Relaxed structures: Sc6InS4

One point defect at a time was put into Sc6InS4: Sc vacancy (6-fold site); Sc vacancy (3-fold site); Sc interstitial. The perfect cell has 44 atoms. Its lattice was held, and the atoms relaxed.

Sc6InS4 (P21/m), relaxed in r2SCAN:
{"group": "P2_1/m", "cell": {"a": 3.689, "b": 18.88, "c": 6.42, "beta": 106.7}, "sites": [["In", "2e", 0.1685, 0.75, 0.3382], ["S", "4f", 0.0915, 0.1212, 0.1826], ["S", "4f", 0.3613, 0.04, 0.7228], ["Sc", "2a", 0, 0, 0], ["Sc", "2e", 0.1434, 0.25, 0.2857], ["Sc", "4f", 0.2734, 0.5856, 0.5467], ["Sc", "4f", 0.4604, 0.1579, 0.9201]]}

Sc6InS4 (P21/m), relaxed in PBEsol:
{"group": "P2_1/m", "cell": {"a": 3.648, "b": 18.699, "c": 6.335, "beta": 106.73}, "sites": [["In", "2e", 0.1666, 0.75, 0.3342], ["S", "4f", 0.092, 0.1215, 0.1835], ["S", "4f", 0.3611, 0.0399, 0.7224], ["Sc", "2a", 0, 0, 0], ["Sc", "2e", 0.1443, 0.25, 0.2871], ["Sc", "4f", 0.2741, 0.5847, 0.5481], ["Sc", "4f", 0.4609, 0.1564, 0.921]]}

A neutral Sc vacancy (6-fold site) in Sc6InS4 (P21/m), 44-atom cell, relaxed in r2SCAN:
{"group": "P-1", "cell": {"a": 6.42, "b": 7.378, "c": 19.237, "alpha": 78.94, "beta": 86.84, "gamma": 73.3}, "sites": [["In", "2i", 0.3369, 0.2904, 0.2492], ["In", "2i", 0.3369, 0.7916, 0.2495], ["S", "2i", 0.1804, 0.0154, 0.8814], ["S", "2i", 0.1825, 0.5139, 0.8787], ["S", "2i", 0.1828, 0.6437, 0.6214], ["S", "2i", 0.1831, 0.1435, 0.6217], ["S", "2i", 0.2772, 0.4508, 0.4599], ["S", "2i", 0.2773, 0.9509, 0.4599], ["S", "2i", 0.2801, 0.1622, 0.0408], ["S", "2i", 0.2806, 0.6566, 0.0405], ["Sc", "1c", 0, 0.5, 0], ["Sc", "2i", 0.0002, 0.7504, 0.4999], ["Sc", "2i", 0.0791, 0.1505, 0.1562], ["Sc", "2i", 0.0798, 0.0587, 0.342], ["Sc", "2i", 0.08, 0.5592, 0.3417], ["Sc", "2i", 0.08, 0.6532, 0.1565], ["Sc", "2i", 0.2851, 0.0529, 0.7514], ["Sc", "2i", 0.2863, 0.5535, 0.7503], ["Sc", "2i", 0.45, 0.6807, 0.9145], ["Sc", "2i", 0.4536, 0.3436, 0.5857], ["Sc", "2i", 0.4536, 0.8438, 0.5857], ["Sc", "2i", 0.4548, 0.1777, 0.9167]]}

A neutral Sc vacancy (6-fold site) in Sc6InS4 (P21/m), 44-atom cell, relaxed in PBEsol:
{"group": "P-1", "cell": {"a": 6.335, "b": 7.296, "c": 19.052, "alpha": 78.96, "beta": 86.84, "gamma": 73.27}, "sites": [["In", "2i", 0.3327, 0.7931, 0.2493], ["In", "2i", 0.3332, 0.2912, 0.2491], ["S", "2i", 0.1806, 0.0145, 0.8823], ["S", "2i", 0.1835, 0.6433, 0.6216], ["S", "2i", 0.1839, 0.143, 0.6223], ["S", "2i", 0.1845, 0.5137, 0.8785], ["S", "2i", 0.2775, 0.161, 0.0398], ["S", "2i", 0.2776, 0.4507, 0.46], ["S", "2i", 0.2778, 0.9507, 0.4601], ["S", "2i", 0.2779, 0.6604, 0.0394], ["Sc", "1c", 0, 0.5, 0], ["Sc", "2i", 0.0002, 0.2496, 0.5003], ["Sc", "2i", 0.0777, 0.1522, 0.1547], ["Sc", "2i", 0.0789, 0.0584, 0.3435], ["Sc", "2i", 0.079, 0.6538, 0.155], ["Sc", "2i", 0.0795, 0.5586, 0.3431], ["Sc", "2i", 0.286, 0.0527, 0.7519], ["Sc", "2i", 0.2881, 0.5527, 0.7502], ["Sc", "2i", 0.4521, 0.3442, 0.5848], ["Sc", "2i", 0.4521, 0.6797, 0.9151], ["Sc", "2i", 0.4522, 0.8447, 0.5849], ["Sc", "2i", 0.4548, 0.1778, 0.9168]]}

A neutral Sc vacancy (3-fold site) in Sc6InS4 (P21/m), 44-atom cell, relaxed in r2SCAN:
43
Lattice="-1.8445 6.1497 0 7.3781 0 0 -3.6891 0 -18.8799" pbc="T T T"
Sc 1.847 6.119 -18.858
Sc -1.872 6.128 -18.836
S -3.697 4.45 -18.096
S -0.019 4.445 -18.08
Sc -1.888 2.785 -17.276
Sc 1.862 2.827 -17.267
S 3.671 1.108 -16.592
S -0.017 1.156 -16.556
Sc -0.049 5.667 -15.859
In 2.069 4.204 -14.254
Sc 3.644 1.668 -14.176
Sc 0.098 1.964 -14.183
In -2.02 4.078 -14.215
Sc -0.006 5.599 -12.522
Sc -3.656 5.676 -12.328
S 0.04 1.126 -11.771
S 3.679 1.099 -11.723
Sc -1.827 2.771 -11.103
Sc 1.852 2.77 -11.064
S 0.007 4.441 -10.224
S 3.703 4.426 -10.171
Sc 0.021 0.009 -9.462
Sc 1.839 6.143 -9.433
S -1.839 1.699 -8.696
S 1.848 1.704 -8.684
Sc 3.692 3.344 -7.793
Sc 0.002 3.351 -7.834
S -1.84 5.024 -7.16
S 1.844 5.017 -7.145
Sc 1.846 0.483 -6.462
Sc 5.534 0.485 -6.456
In 0.005 2.075 -4.721
In 3.68 2.067 -4.714
Sc -1.853 4.382 -4.715
Sc 1.848 4.395 -4.702
Sc 1.83 0.482 -2.97
Sc 5.536 0.49 -2.984
S -1.851 5.013 -2.28
S 1.836 5.028 -2.265
Sc -0.011 3.335 -1.622
Sc 3.68 3.363 -1.59
S 1.836 1.694 -0.738
S 5.52 1.693 -0.735

A neutral Sc vacancy (3-fold site) in Sc6InS4 (P21/m), 44-atom cell, relaxed in PBEsol:
43
Lattice="-1.8241 6.067 0 7.2965 0 0 -3.6482 0 -18.699" pbc="T T T"
Sc -1.848 6.037 -18.657
Sc 1.825 6.025 -18.68
S -3.658 4.4 -17.888
S -0.015 4.374 -17.913
Sc -1.865 2.741 -17.129
Sc 1.843 2.764 -17.116
S -0.035 1.12 -16.389
S 3.653 1.072 -16.427
Sc -0.04 5.595 -15.742
Sc 0.071 1.952 -14.059
In -2.013 4.069 -14.096
In 2.054 4.169 -14.132
Sc 3.627 1.654 -14.047
Sc -0.003 5.537 -12.377
Sc -3.619 5.613 -12.188
S 0.04 1.129 -11.671
S 3.635 1.097 -11.621
Sc -1.813 2.73 -10.961
Sc 1.836 2.737 -10.939
S 0.004 4.386 -10.131
S 3.663 4.372 -10.068
Sc 0.021 0.015 -9.376
Sc 1.817 6.063 -9.348
S -1.82 1.681 -8.615
S 1.828 1.689 -8.608
Sc 0 3.322 -7.785
Sc 3.651 3.312 -7.737
S 1.822 4.947 -7.072
S -1.819 4.957 -7.09
Sc 1.825 0.477 -6.429
Sc 5.471 0.477 -6.426
In 0.001 2.02 -4.67
In 3.642 2.015 -4.666
Sc -1.83 4.317 -4.675
Sc 1.824 4.324 -4.66
Sc 1.812 0.466 -2.915
Sc 5.472 0.471 -2.921
S -1.829 4.933 -2.267
S 1.815 4.945 -2.249
Sc -0.012 3.303 -1.564
Sc 3.643 3.318 -1.556
S 1.816 1.665 -0.727
S 5.462 1.665 -0.72

A neutral Sc interstitial in Sc6InS4 (P21/m), 44-atom cell, relaxed in r2SCAN:
45
Lattice="-1.8445 6.1497 0 7.3781 0 0 -3.6891 0 -18.8799" pbc="T T T"
S -3.679 4.454 -18.256
S -0.001 4.469 -18.175
Sc -1.845 2.815 -17.329
Sc 1.856 2.836 -17.344
S 0.039 1.161 -16.746
S 3.66 1.191 -16.628
Sc -3.694 5.749 -16.143
Sc 0.025 5.669 -15.946
In -2.002 4.203 -14.379
In 2.061 4.176 -14.41
Sc -0.173 1.348 -14.296
Sc 3.754 1.754 -14.146
Sc 0.061 3.431 -12.703
Sc -0.037 6.014 -12.363
Sc -3.717 5.595 -12.324
S 3.753 1.158 -11.659
S -0.106 1.215 -11.631
Sc 1.978 2.715 -10.723
Sc -1.959 2.752 -10.735
S 0.006 4.43 -10.255
S 3.689 4.487 -10.055
Sc 0.014 0.015 -9.354
Sc 1.816 6.144 -9.362
S -1.853 1.656 -8.511
S 1.844 1.659 -8.503
Sc 0.006 3.345 -7.792
Sc 3.681 3.32 -7.704
S -1.84 4.985 -7.104
S 1.84 4.997 -7.104
Sc 1.84 0.419 -6.36
Sc 5.542 0.419 -6.362
In 0.003 2.057 -4.701
In 3.692 2.056 -4.695
Sc -1.838 4.332 -4.696
Sc 1.844 4.331 -4.71
Sc 1.845 0.463 -2.997
Sc 5.538 0.467 -3.002
S -1.847 5.017 -2.298
S 1.853 5.011 -2.328
Sc 0.011 3.339 -1.702
Sc 3.684 3.35 -1.65
S 1.844 1.712 -0.806
S 5.54 1.721 -0.812
Sc 3.703 0.007 -0.089
Sc -0.007 0.038 -0.041

A neutral Sc interstitial in Sc6InS4 (P21/m), 44-atom cell, relaxed in PBEsol:
45
Lattice="-1.8241 6.067 0 7.2965 0 0 -3.6482 0 -18.699" pbc="T T T"
S -3.637 4.398 -18.095
S 0 4.413 -18.008
Sc -1.827 2.78 -17.185
Sc 1.84 2.803 -17.195
S 0.042 1.164 -16.584
S 3.62 1.19 -16.458
Sc -3.646 5.688 -16.029
Sc 0.018 5.609 -15.831
In 2.052 4.165 -14.28
Sc -0.201 1.317 -14.154
In -1.986 4.163 -14.247
Sc 3.7 1.735 -13.999
Sc 0.071 3.381 -12.596
Sc -3.673 5.508 -12.161
Sc -0.039 5.928 -12.216
S 3.715 1.141 -11.549
S -0.111 1.197 -11.519
Sc -1.934 2.713 -10.625
Sc 1.956 2.672 -10.613
S 0.009 4.365 -10.163
S 3.646 4.418 -9.938
Sc 0.016 0.002 -9.259
Sc 1.795 6.057 -9.269
S -1.831 1.628 -8.43
S 1.824 1.633 -8.418
Sc 0.005 3.31 -7.744
Sc 3.642 3.276 -7.638
S -1.819 4.908 -7.027
S 1.821 4.921 -7.03
Sc 1.82 0.4 -6.315
Sc 5.481 0.402 -6.319
In 0.003 2.008 -4.659
In 3.651 2.007 -4.65
Sc 1.824 4.261 -4.664
Sc -1.819 4.262 -4.647
Sc 1.825 0.455 -2.943
Sc 5.477 0.46 -2.948
S -1.825 4.949 -2.279
S 1.833 4.942 -2.313
Sc 0.012 3.302 -1.674
Sc 3.643 3.317 -1.618
S 1.825 1.694 -0.796
S 5.479 1.706 -0.8
Sc 3.665 0.01 -0.092
Sc -0.008 0.044 -0.04
